Relaxed structures from a DFT study of these cases:
- P in place of one Si atom in the top plane of the Si-terminated C54-TiSi2(111) surface; axes a < b < c
- P in place of one Si atom 0.6 Å below the Si-terminated C54-TiSi2(111) surface; axes a < b < c
- P in place of one Si atom 3.1 Å below the Si-terminated C54-TiSi2(111) surface; axes a < b < c
- P in place of one Si atom 4.4 Å below the Si-terminated C54-TiSi2(111) surface; axes a < b < c

They can include metastable forms, forms that only their symmetry keeps from distorting, and reference structures, such as a clean host or a free molecule. Many lattices were held, and may come from another functional. Learned potentials proposed many of the starting structures, and made any amorphous part.

A slab (1 P, 35 Si and 18 Ti atoms), relaxed in rev-vdW-DF2 with the first 15 atoms held:
54
Lattice="7.6399 0 0 -3.5942 8.9087 0 0 0 24.4" pbc="T T F"
Si 1.923 2.756 5.5
Si -1.822 5.725 5.5
Si 2.073 8.695 5.5
Si 4.988 2.775 6.434
Si 1.243 5.744 6.434
Si -2.502 8.714 6.434
Ti 3.425 0.784 6.756
Ti -0.319 3.754 6.756
Ti 3.576 6.724 6.756
Ti 6.49 0.804 7.689
Ti 2.746 3.773 7.689
Ti -0.999 6.743 7.689
Si 1.183 1.783 8.011
Si 5.079 4.752 8.011
Si 1.334 7.722 8.011
Si 4.261 1.828 8.927
Si 0.515 4.8 8.928
Si 4.409 7.769 8.927
Si -1.103 2.859 9.214
Si 2.791 5.83 9.215
Si -0.953 8.798 9.207
Si 1.943 2.86 10.14
Si -1.797 5.824 10.141
Si 2.099 8.795 10.14
Ti 0.394 0.861 10.511
Ti 4.287 3.832 10.509
Ti 0.541 6.804 10.512
Ti 3.437 0.917 11.403
Ti -0.313 3.883 11.423
Ti 3.586 6.846 11.428
Si 5.783 1.838 11.719
Si 2.034 4.812 11.724
Si -1.707 7.782 11.706
Si 1.24 1.918 12.705
Si 5.137 4.885 12.713
Si 1.392 7.858 12.706
Si 3.509 2.942 12.979
Si -0.23 5.907 13
Si 3.669 8.869 12.992
Si -1.046 2.947 13.745
Si -0.887 8.901 13.729
Si 2.836 5.921 13.761
Ti 5.036 0.975 14.344
Ti 1.27 3.936 14.365
Ti -2.468 6.916 14.359
Ti 4.377 3.973 15.145
Ti 0.509 0.972 15.152
Ti 0.587 6.993 15.151
Si 2.815 2.062 15.436
Si -0.948 5.051 15.501
Si 2.921 8.021 15.499
P -1.081 8.584 16.022
Si 6.537 2.715 16.098
Si 2.745 5.688 16.115

A slab (1 P, 35 Si and 18 Ti atoms), relaxed in rev-vdW-DF2 with the first 15 atoms held:
54
Lattice="7.6399 0 0 -3.5942 8.9087 0 0 0 24.4" pbc="T T F"
Si 1.923 2.756 5.5
Si -1.822 5.725 5.5
Si 2.073 8.695 5.5
Si 4.988 2.775 6.434
Si 1.243 5.744 6.434
Si -2.502 8.714 6.434
Ti 3.425 0.784 6.756
Ti -0.319 3.754 6.756
Ti 3.576 6.724 6.756
Ti 6.49 0.804 7.689
Ti 2.746 3.773 7.689
Ti -0.999 6.743 7.689
Si 1.183 1.783 8.011
Si 5.079 4.752 8.011
Si 1.334 7.722 8.011
Si 4.259 1.833 8.926
Si 0.514 4.798 8.927
Si 4.41 7.771 8.928
Si -1.103 2.859 9.214
Si 2.792 5.829 9.214
Si -0.952 8.799 9.212
Si 1.95 2.851 10.139
Si -1.799 5.827 10.14
Si 2.099 8.792 10.138
Ti 0.392 0.869 10.506
Ti 4.286 3.835 10.508
Ti 0.538 6.804 10.506
Ti 3.433 0.91 11.421
Ti -0.316 3.88 11.424
Ti 3.588 6.845 11.429
Si 5.778 1.842 11.706
Si 2.027 4.808 11.698
Si -1.71 7.783 11.717
Si 1.245 1.928 12.703
Si 5.149 4.896 12.71
Si 1.396 7.86 12.684
Si 3.523 2.928 13.006
Si -0.222 5.909 13.009
Si 3.671 8.903 12.962
Si -1.063 2.935 13.742
Si 2.837 5.874 13.707
Si -0.895 8.883 13.743
Ti 5.037 0.943 14.369
Ti 1.264 3.951 14.37
Ti -2.51 6.932 14.362
Ti 4.414 4.02 15.129
Ti 0.721 7.023 15.127
Ti 0.479 1.004 15.154
Si 2.812 2.148 15.505
Si -0.921 5.175 15.514
P 2.958 8.139 15.591
Si -1.035 2.842 16.099
Si 2.878 5.814 16.076
Si -0.93 8.717 16.1

A slab (1 P, 35 Si and 18 Ti atoms), relaxed in rev-vdW-DF2 with the first 15 atoms held:
54
Lattice="7.6399 0 0 -3.5942 8.9087 0 0 0 24.4" pbc="T T F"
Si 1.923 2.756 5.5
Si -1.822 5.725 5.5
Si 2.073 8.695 5.5
Si 4.988 2.775 6.434
Si 1.243 5.744 6.434
Si -2.502 8.714 6.434
Ti 3.425 0.784 6.756
Ti -0.319 3.754 6.756
Ti 3.576 6.724 6.756
Ti 6.49 0.804 7.689
Ti 2.746 3.773 7.689
Ti -0.999 6.743 7.689
Si 1.183 1.783 8.011
Si 5.079 4.752 8.011
Si 1.334 7.722 8.011
Si 4.262 1.83 8.924
Si 0.519 4.799 8.927
Si 4.41 7.772 8.93
Si -1.103 2.86 9.209
Si 2.796 5.837 9.223
Si -0.954 8.801 9.209
Si 1.94 2.854 10.135
Si -1.794 5.821 10.134
Si 2.079 8.81 10.122
Ti 0.381 0.847 10.531
Ti 4.281 3.835 10.503
Ti 0.546 6.8 10.506
Ti 3.442 0.912 11.415
Ti -0.309 3.876 11.417
Ti 3.597 6.888 11.455
Si 5.778 1.853 11.711
Si 2.041 4.812 11.716
Si -1.66 7.765 11.702
Si 1.263 1.93 12.685
Si 5.123 4.889 12.701
Si 1.38 7.832 12.714
Si 3.52 2.937 12.983
Si -0.239 5.89 12.993
P 3.64 8.892 12.958
Si -1.078 2.992 13.742
Si 2.824 5.9 13.771
Si -0.877 8.895 13.752
Ti 5.046 0.962 14.315
Ti -2.499 6.937 14.296
Ti 1.262 3.926 14.352
Ti 0.452 0.968 15.058
Ti 4.363 3.964 15.142
Ti 0.615 6.957 15.139
Si 2.782 2.056 15.467
Si -0.972 5.062 15.484
Si 2.915 7.999 15.562
Si 6.536 2.702 16.089
Si 2.739 5.657 16.124
Si -1.042 8.628 16.106

A slab (1 P, 35 Si and 18 Ti atoms), relaxed in rev-vdW-DF2 with the first 15 atoms held:
54
Lattice="7.6399 0 0 -3.5942 8.9087 0 0 0 24.4" pbc="T T F"
Si 1.923 2.756 5.5
Si -1.822 5.725 5.5
Si 2.073 8.695 5.5
Si 4.988 2.775 6.434
Si 1.243 5.744 6.434
Si -2.502 8.714 6.434
Ti 3.425 0.784 6.756
Ti -0.319 3.754 6.756
Ti 3.576 6.724 6.756
Ti 6.49 0.804 7.689
Ti 2.746 3.773 7.689
Ti -0.999 6.743 7.689
Si 1.183 1.783 8.011
Si 5.079 4.752 8.011
Si 1.334 7.722 8.011
Si 4.271 1.836 8.933
Si 0.516 4.798 8.909
Si 4.422 7.774 8.922
Si -1.098 2.87 9.22
Si 2.797 5.852 9.161
Si -0.943 8.798 9.214
Si 1.949 2.847 10.121
Si -1.792 5.822 10.145
Si 2.093 8.791 10.146
Ti 0.389 0.864 10.505
Ti 4.254 3.854 10.519
Ti 0.566 6.766 10.529
Ti 3.435 0.915 11.418
Ti -0.255 3.906 11.434
Ti 3.559 6.812 11.414
Si 5.79 1.855 11.71
P 2.058 4.801 11.729
Si -1.72 7.781 11.71
Si 1.251 1.875 12.713
Si 5.146 4.87 12.715
Si 1.39 7.862 12.715
Si 3.523 2.916 13.001
Si -0.279 5.941 13.009
Si 3.653 8.876 12.981
Si -1.042 2.947 13.747
Si -0.899 8.892 13.748
Si 2.838 5.945 13.766
Ti 1.282 3.95 14.284
Ti 5.027 0.972 14.352
Ti -2.464 6.911 14.353
Ti 0.488 1.025 15.135
Ti 4.38 4.001 15.131
Ti 0.642 6.959 15.141
Si 2.797 2.117 15.502
Si -0.936 5.067 15.504
Si 2.96 8.036 15.492
Si 6.503 2.728 16.105
Si 2.763 5.692 16.125
Si -0.962 8.682 16.106
